Relaxed structures: P2/c YTaO4(11-1) on Fm-3m CaO(100)

1 cell of YTaO4(11-1) on 4 of CaO(100), with [101] along [011]; the film is strained by +1.8% and −2.4% in the plane and +0.7% along its normal. The learned potential PET-MAD placed the film on the substrate, for up to three pairs of terminations. DFT then relaxed up to 6 Å on each side of the interface, with the rest of the substrate held and the rest of the film rigid, and the same atoms of each slab alone.

The interface (32 Ca, 80 O, 12 Ta and 12 Y atoms), relaxed in r2SCAN+rVV10:
136
Lattice="-6.7783 0 0 -3.3892 -6.7783 0 0 0 50.4" pbc="T T F"
Ca -8.472 -5.087 6.768
Ca -5.083 -5.087 6.768
O -6.779 -3.392 6.799
O -3.39 -3.392 6.799
Ca -5.083 -1.698 6.768
Ca -1.694 -1.698 6.768
O -6.779 -0.003 6.799
O -3.39 -0.003 6.799
O -8.474 -5.084 9.144
O -5.085 -5.084 9.144
Ca -6.778 -3.39 9.134
Ca -3.389 -3.39 9.134
O -5.085 -1.695 9.144
O -1.695 -1.695 9.144
Ca -6.778 -0.001 9.134
Ca -3.389 -0.001 9.134
Ca -8.473 -5.084 11.526
Ca -5.084 -5.084 11.526
O -6.778 -3.389 11.526
O -3.389 -3.389 11.526
Ca -5.084 -1.695 11.526
Ca -1.695 -1.695 11.526
O -3.389 0 11.526
O 0 0 11.526
O -8.473 -5.084 13.923
O -5.084 -5.084 13.923
Ca -6.778 -3.389 13.923
Ca -3.389 -3.389 13.923
O -5.084 -1.695 13.923
O -1.695 -1.695 13.923
Ca -3.389 0 13.923
Ca 0 0 13.923
Ca -8.473 -5.084 16.319
Ca -5.084 -5.084 16.319
O -6.778 -3.389 16.319
O -3.389 -3.389 16.319
Ca -5.084 -1.695 16.319
Ca -1.695 -1.695 16.319
O -3.389 0 16.319
O 0 0 16.319
O -8.473 -5.084 18.716
O -5.084 -5.084 18.716
Ca -6.778 -3.389 18.716
Ca -3.389 -3.389 18.716
O -5.084 -1.695 18.716
O -1.695 -1.695 18.716
Ca -3.389 0 18.716
Ca 0 0 18.716
Ca -8.46 -5.093 21.025
O -6.796 -6.746 21.118
O -6.807 -3.436 21.082
O -3.361 -3.436 21.114
Ca -5.078 -1.668 21.072
Ca -1.702 -1.677 21.125
O -3.369 -6.726 21.152
Ca -5.1 -5.113 21.162
O -5.107 -1.701 23.259
O -1.664 -1.706 23.389
Ca -6.733 -3.347 23.459
Ca -3.472 -3.323 23.474
O -5.082 -5.142 23.598
Ca -6.778 -0.025 23.59
Ca -3.356 -0.143 23.806
O -8.448 -5.037 24.204
O -6.825 -3.497 25.661
O -3.432 -3.395 25.73
O -4.781 -0.993 25.816
O -2.09 -0.556 26.126
Ta -8.512 -4.572 26.16
O -3.142 -5.898 26.412
Y -5.176 -4.903 26.539
Y -6.814 -1.488 26.667
Ta -3.425 -1.737 26.817
O -7.281 -5.459 27.305
O -1.822 -2.959 27.501
O -5.096 -2.854 27.726
O -3.532 -1.212 28.714
O -4.866 -5.495 28.798
O -6.876 -1.113 28.847
O -8.993 -4.987 29.518
Y -6.942 -5.873 29.63
Ta -5.241 -2.322 29.595
Y -1.862 -2.65 29.787
Ta -3.554 -6.21 29.935
O -6.588 -3.558 29.954
O -3.904 -3.112 30.612
O -5.317 -0.634 30.663
O -1.855 -0.502 30.797
O -3.663 -5.7 31.843
O -6.976 -5.559 31.982
O -1.587 -3.14 32.046
O -5.697 -2.678 32.706
Ta -1.968 -0.009 32.71
Y -3.645 -3.58 32.854
Y -5.356 -0.332 32.962
Ta -7.034 -3.904 33.106
O -3.304 -1.234 33.113
O -5.415 -5.132 33.831
O -0.637 -0.768 33.773
O -8.723 -4.992 33.974
O -7.142 -3.411 35.021
O -3.676 -3.269 35.159
O -5.066 -0.851 35.223
Ta -8.836 -4.498 35.887
O -2.398 -0.389 35.884
Y -7.124 -1.291 36.031
Y -5.446 -4.821 36.14
O -3.394 -5.723 36.291
Ta -3.734 -1.615 36.283
O -7.505 -5.258 36.95
O -2.116 -2.843 37.008
O -5.424 -2.703 37.152
O -3.843 -1.122 38.198
O -7.155 -0.98 38.337
O -5.155 -5.34 38.401
O -2.49 -4.869 39.055
Ta -5.55 -2.214 39.064
Y -7.211 -5.786 39.197
Y -2.155 -2.494 39.316
Ta -3.828 -6.091 39.478
O -6.872 -3.447 39.47
O -4.227 -2.942 40.167
O -5.63 -0.577 40.192
O -2.12 -0.36 40.38
O -3.857 -5.553 41.383
O -7.4 -5.512 41.454
O -1.857 -2.95 41.467
Ta -5.605 -6.666 42.34
Y -3.888 -3.434 42.408
Y -5.672 -0.287 42.421
Ta -7.379 -3.896 42.505
O -5.972 -2.527 42.491
O -3.617 -1.075 42.859
O -5.697 -4.96 43.224
O -0.861 -0.592 43.316
O -8.76 -4.368 43.64

The strained slab of P2/c YTaO4(11-1) alone (48 O, 12 Ta and 12 Y atoms), relaxed in r2SCAN+rVV10:
72
Lattice="-6.7783 0 0 -3.3892 -6.7783 0 0 0 32" pbc="T T F"
O -7.093 -4.026 6.872
O -4.826 -1.046 7.187
O -3.376 -3.463 7.274
O -2.076 -0.578 7.645
O -3.105 -5.9 8.008
Ta -8.477 -4.525 7.994
Y -5.192 -4.993 8.087
Y -6.807 -1.378 8.06
Ta -3.481 -1.764 8.164
O -7.218 -5.47 9.03
O -1.685 -2.912 9.047
O -5.215 -2.872 9.11
O -3.569 -1.283 10.121
O -4.852 -5.48 10.326
O -6.843 -1.074 10.296
O -8.988 -4.972 11.014
Ta -5.247 -2.324 11.014
Y -6.924 -5.922 11.184
Y -1.867 -2.629 11.304
Ta -3.529 -6.21 11.433
O -6.588 -3.547 11.44
O -3.921 -3.093 12.088
O -5.309 -0.651 12.146
O -1.852 -0.516 12.299
O -3.66 -5.713 13.345
O -6.973 -5.572 13.484
O -1.584 -3.153 13.547
O -5.694 -2.691 14.208
Ta -1.965 -0.022 14.212
Y -3.642 -3.593 14.356
Y -5.353 -0.345 14.464
Ta -7.031 -3.917 14.608
O -3.301 -1.247 14.615
O -5.412 -5.145 15.332
O -0.634 -0.781 15.275
O -8.72 -5.005 15.476
O -7.139 -3.424 16.523
O -3.673 -3.283 16.661
O -5.062 -0.864 16.725
Ta -8.833 -4.512 17.389
O -2.395 -0.402 17.386
Y -7.121 -1.304 17.533
Y -5.443 -4.834 17.642
O -3.391 -5.736 17.793
Ta -3.731 -1.628 17.785
O -7.502 -5.271 18.452
O -2.112 -2.856 18.51
O -5.421 -2.716 18.654
O -3.839 -1.135 19.7
O -7.152 -0.994 19.839
O -5.152 -5.354 19.903
O -2.487 -4.883 20.557
Ta -5.547 -2.227 20.566
Y -7.208 -5.799 20.699
Y -2.152 -2.507 20.818
Ta -3.825 -6.104 20.98
O -6.869 -3.46 20.972
O -4.224 -2.955 21.669
O -5.627 -0.59 21.694
O -2.117 -0.373 21.882
O -3.854 -5.566 22.885
O -7.397 -5.526 22.956
O -1.854 -2.963 22.969
Ta -5.602 -6.679 23.841
Y -3.885 -3.447 23.91
Y -5.669 -0.301 23.923
Ta -7.376 -3.909 24.007
O -5.969 -2.54 23.993
O -3.613 -1.088 24.361
O -5.694 -4.974 24.726
O -0.857 -0.606 24.818
O -8.757 -4.381 25.142
